Relaxed point defects in CuBSe2 (Pna21)

Each is one defect in a periodic cell, named by the atoms that it adds and removes. Nearby atoms may have rearranged, and its site needn't be the most stable one. Unless it was free, the lattice is the bulk crystal's, which may come from another functional.

One interstitial H atom (B16Cu16HSe32, charge +1), relaxed in r2SCAN:
65
Lattice="-6.1364 -7.3812 5.986 6.1364 -7.3812 5.986 -6.1364 7.3812 5.986" pbc="T T T"
Se 0.685 -2.647 2.397
Se -2.374 -1.051 2.396
B -0.365 -0.962 2.985
Se -3.399 -2.905 5.088
Se -0.327 -0.766 5.101
Se -3.718 -6.303 5.394
Se 2.413 -6.311 5.384
Se -0.652 -4.737 5.398
Se -3.728 1.078 5.401
B 3.463 -4.607 5.943
B -5.724 -6.441 5.969
B 0.414 -6.426 5.985
B -2.657 -4.604 5.969
Cu -5.597 -2.77 5.974
Cu 0.56 -2.757 6.039
Cu -2.506 -0.916 6.026
B -5.739 0.954 5.965
B -2.681 2.779 5.998
Cu -5.581 4.627 6.032
Se 3.34 -4.407 8.043
Se -5.727 -6.662 8.079
Se 0.382 -6.597 8.095
Se -2.72 -4.446 8.083
Se -5.782 0.802 8.087
Se -2.705 2.938 8.097
Se -5.365 -2.432 8.293
Se 0.679 -9.993 8.378
Se -2.387 -8.425 8.383
Se 0.663 -2.601 8.392
Se -8.55 -1.027 8.383
Se -2.366 -1.028 8.382
B -3.451 -10.125 8.97
B 2.684 -10.118 8.963
B -0.382 -8.295 8.963
Cu -3.573 -6.434 9.047
Cu 2.585 -6.438 9.031
Cu -0.548 -4.614 9.016
H -6.018 -3.64 9.002
B -3.351 -2.738 8.996
B -0.369 -0.903 8.977
B -6.583 -0.835 9.006
Cu -3.61 0.946 9.019
Cu -6.689 2.774 9.036
Cu -7.072 -5.12 9.147
Se -3.408 -10.285 11.07
Se -0.339 -8.128 11.072
Se -9.544 -2.901 11.088
Se -3.405 -2.904 11.081
Se -0.333 -0.753 11.08
Se -6.481 -0.746 11.09
Se -0.658 -12.127 11.387
Se -3.718 -6.305 11.387
Se -6.801 -4.752 11.407
Se -0.659 -4.733 11.369
Cu -2.507 -8.301 12.015
B -5.712 -6.456 11.979
B -2.657 -4.608 11.964
Cu -5.582 -2.748 12.009
Cu -8.648 -0.914 12.023
Cu -2.505 -0.913 12.019
Se -5.768 -6.588 14.082
Se -2.709 -4.433 14.068
B -3.48 -10.097 14.973
Cu -3.602 -6.408 15.017
Cu -6.668 -4.598 15.015

One interstitial H atom (B16Cu16HSe32, charge -1), loosely relaxed in r2SCAN:
65
Lattice="-6.1364 -7.3812 5.986 6.1364 -7.3812 5.986 -6.1364 7.3812 5.986" pbc="T T T"
Se 0.748 -2.619 2.393
B 0.61 -0.793 3.292
Se -3.47 -2.953 5.055
Se -0.406 -0.72 5.097
Se -3.768 1.061 5.337
Se -3.742 -6.341 5.369
Se 2.367 -6.313 5.361
Se -0.696 -4.726 5.366
B 0.363 -6.427 5.947
B -5.764 0.945 5.944
B -2.676 2.731 5.945
B -5.727 -6.466 5.97
B -2.71 -4.622 5.953
B 3.446 -4.634 5.974
Cu -5.615 -2.745 6
Cu 0.529 -2.711 6.003
Cu -2.607 -0.949 5.982
Cu -5.608 4.658 6.022
Se -6.008 -6.585 8.022
Se 0.288 -6.607 8.044
Se -2.715 2.83 8.048
Se -2.759 -4.466 8.066
Se 3.391 -4.488 8.085
Se -5.841 0.791 8.059
Se -2.384 -8.497 8.319
Se -2.421 -1.081 8.342
Se 0.55 -10.07 8.354
Se 3.613 -8.531 8.399
Se -5.49 -2.602 8.352
Se 0.646 -2.638 8.363
B -3.422 -10.238 8.904
B 2.539 -10.116 8.882
B -0.421 -8.332 8.909
B -3.488 -2.769 8.948
B -6.56 -0.919 8.941
Cu 2.476 -6.53 8.954
Cu -3.736 -6.437 8.98
Cu -6.68 -4.554 9.041
Cu -0.583 -4.614 9.008
B -0.419 -0.945 8.968
Cu -3.663 0.877 8.998
Cu -6.728 2.818 8.996
H -4.439 -8.086 9.739
Se -3.418 -10.331 11.047
Se -0.368 -8.135 11.034
Se -6.504 -0.752 11.042
Se -9.572 -2.942 11.059
Se -3.437 -2.913 11.059
Se -0.415 -0.763 11.068
Se -0.675 -12.143 11.384
Se -3.734 -6.294 11.389
Se -6.803 -4.767 11.376
Se -0.688 -4.733 11.364
Cu -2.532 -8.319 11.98
B -5.73 -6.473 12.01
B -2.698 -4.607 11.967
Cu -5.617 -2.752 11.981
Cu -8.665 -0.953 11.97
Cu -2.622 -0.926 12.071
Se -5.784 -6.625 14.098
Se -2.772 -4.449 14.056
Se -2.428 -8.464 14.337
B -3.487 -10.168 14.937
Cu -3.603 -6.465 14.986
Cu -6.719 -4.671 15.029

One interstitial H atom (B40Cu40HSe80, atomic moments summing to 0.6 μB), loosely relaxed in r2SCAN:
161
Lattice="0 14.7623 0 6.1364 7.3812 -11.9719 -12.2728 7.3812 -5.986" pbc="T T T"
Se -5.774 15.429 -15.87
Se -2.738 17.702 -15.875
Se -5.77 22.991 -15.87
Se -2.675 25.069 -15.869
Se -5.333 19.758 -15.698
Se -2.41 13.709 -15.566
Se -2.35 21.119 -15.574
Se -5.453 26.834 -15.579
H -6.065 18.108 -15.073
B -3.445 11.995 -14.979
B -6.508 13.736 -14.992
B -0.395 13.838 -14.984
B -3.414 19.45 -14.997
B -0.355 21.232 -14.981
B -6.487 21.29 -14.979
Cu -3.617 15.714 -14.927
Cu -0.555 17.539 -14.946
Cu -3.584 23.092 -14.94
Cu -6.714 24.913 -14.916
Cu -0.508 24.917 -14.92
Cu -7.132 16.993 -14.841
Se -3.404 11.84 -12.869
Se 2.722 11.85 -12.89
Se -6.487 13.949 -12.869
Se -0.353 13.991 -12.873
Se -3.446 19.232 -12.889
Se 2.711 19.22 -12.878
Se -6.479 21.378 -12.877
Se -0.339 21.376 -12.87
Se -0.637 10.009 -12.568
Se -3.744 15.828 -12.58
Se 2.4 15.827 -12.583
Se -6.842 17.34 -12.556
Se -0.675 17.39 -12.591
Se -3.717 23.208 -12.58
Se 2.423 23.195 -12.593
Se -6.799 24.764 -12.568
B -2.654 10.136 -11.988
B 3.457 10.138 -12.019
B -5.753 15.661 -11.975
B 0.387 15.701 -11.995
B -2.685 17.527 -12.002
B 3.461 17.517 -11.997
Cu -5.63 19.348 -11.963
B -5.729 23.076 -11.984
B 0.415 23.072 -11.98
B -8.811 24.892 -11.985
Cu -5.582 11.977 -11.923
Cu 0.555 12.011 -11.93
Cu -8.67 13.819 -11.938
Cu -2.527 13.843 -11.937
Cu 3.61 13.841 -11.939
B -8.833 17.505 -11.949
Cu 0.532 19.371 -11.941
Cu -8.655 21.212 -11.934
Cu -2.524 21.209 -11.946
Cu 3.615 21.204 -11.94
Se 0.402 8.147 -9.866
Se -8.856 10.297 -9.88
Se -2.698 10.3 -9.88
Se 3.24 10.313 -9.943
Se -5.78 15.524 -9.871
Se 0.347 15.546 -9.883
Se -8.859 17.679 -9.855
Se -2.722 17.69 -9.893
Se 3.401 17.664 -9.887
Se -5.778 22.917 -9.878
Se 3.746 6.27 -9.59
Se -5.467 12.129 -9.574
Se 0.656 12.163 -9.574
Se -8.537 13.698 -9.583
Se -2.41 13.707 -9.583
Se 3.762 13.71 -9.587
Se -5.475 19.518 -9.602
Se 0.656 19.52 -9.587
Se -8.542 21.086 -9.583
Se -2.402 21.089 -9.592
Cu -3.598 8.314 -8.95
Cu -0.516 10.145 -8.959
B -9.594 12.009 -9.002
B -3.454 12.004 -8.994
B 2.675 12.041 -8.987
B -6.525 13.824 -8.989
B -0.403 13.846 -8.995
Cu -6.665 17.53 -8.959
Cu -0.548 17.538 -8.95
B -9.599 19.392 -8.99
B -3.462 19.395 -9.007
B 2.664 19.366 -8.998
B -6.531 21.211 -9.003
B -0.392 21.218 -8.997
Cu 2.623 8.263 -8.913
Cu -6.678 10.146 -8.948
Cu -9.743 15.675 -8.932
Cu -3.603 15.704 -8.946
Cu 2.527 15.665 -8.939
Cu -9.751 23.072 -8.937
Se 2.709 4.449 -6.888
Se -0.355 6.606 -6.886
Se -3.414 11.844 -6.887
Se 2.72 11.838 -6.879
Se -9.532 11.851 -6.9
Se -6.475 13.99 -6.884
Se -0.351 13.995 -6.885
Se -9.546 19.228 -6.885
Se -3.42 19.224 -6.897
Se -6.483 21.37 -6.893
Se -9.864 8.441 -6.585
Se -3.73 8.445 -6.598
Se 2.394 8.435 -6.573
Se -6.797 10.008 -6.595
Se -0.66 10.005 -6.6
Se -9.858 15.831 -6.588
Se -3.718 15.831 -6.595
Se 2.407 15.817 -6.586
Se -6.788 17.387 -6.602
Se -0.658 17.391 -6.595
Cu -2.533 6.454 -5.96
B -11.877 8.29 -6.004
B -5.741 8.316 -6.01
B 0.387 8.312 -6.002
B -8.808 10.14 -6.007
B -2.67 10.136 -6.01
Cu -11.721 12.012 -6.033
Cu -5.59 11.994 -5.951
Cu 0.538 11.995 -5.961
Cu -8.65 13.846 -5.953
Cu -2.524 13.838 -5.953
B -11.87 15.718 -6.01
B -5.727 15.7 -6.006
B 0.394 15.698 -5.999
B -8.795 17.522 -6.005
B -2.665 17.524 -6.005
Cu -11.729 19.364 -5.961
Cu -5.595 19.378 -5.958
Cu 0.539 4.614 -5.948
Cu -8.652 21.217 -5.947
Se -5.791 8.163 -3.901
Se 0.355 8.161 -3.894
Se -2.711 10.298 -3.902
Se 0.346 15.544 -3.889
Se -5.751 15.554 -3.896
Se -2.696 17.699 -3.897
Se -5.471 4.765 -3.606
Se 0.663 4.763 -3.596
Se -2.409 6.332 -3.609
Se -5.464 12.141 -3.599
Se 0.668 12.143 -3.606
Se -2.398 13.693 -3.605
B -3.46 4.638 -3.02
B -0.399 6.462 -3.018
Cu -3.618 8.319 -2.963
Cu -0.533 10.16 -2.975
B -3.457 12.002 -3.015
B -0.391 13.829 -3.017
Cu -3.568 15.693 -2.977
Cu -0.529 2.779 -2.921
Se -0.356 6.633 -0.913
Se -0.345 13.977 -0.91
Se -0.647 2.626 -0.564
Se -0.667 10.012 -0.623
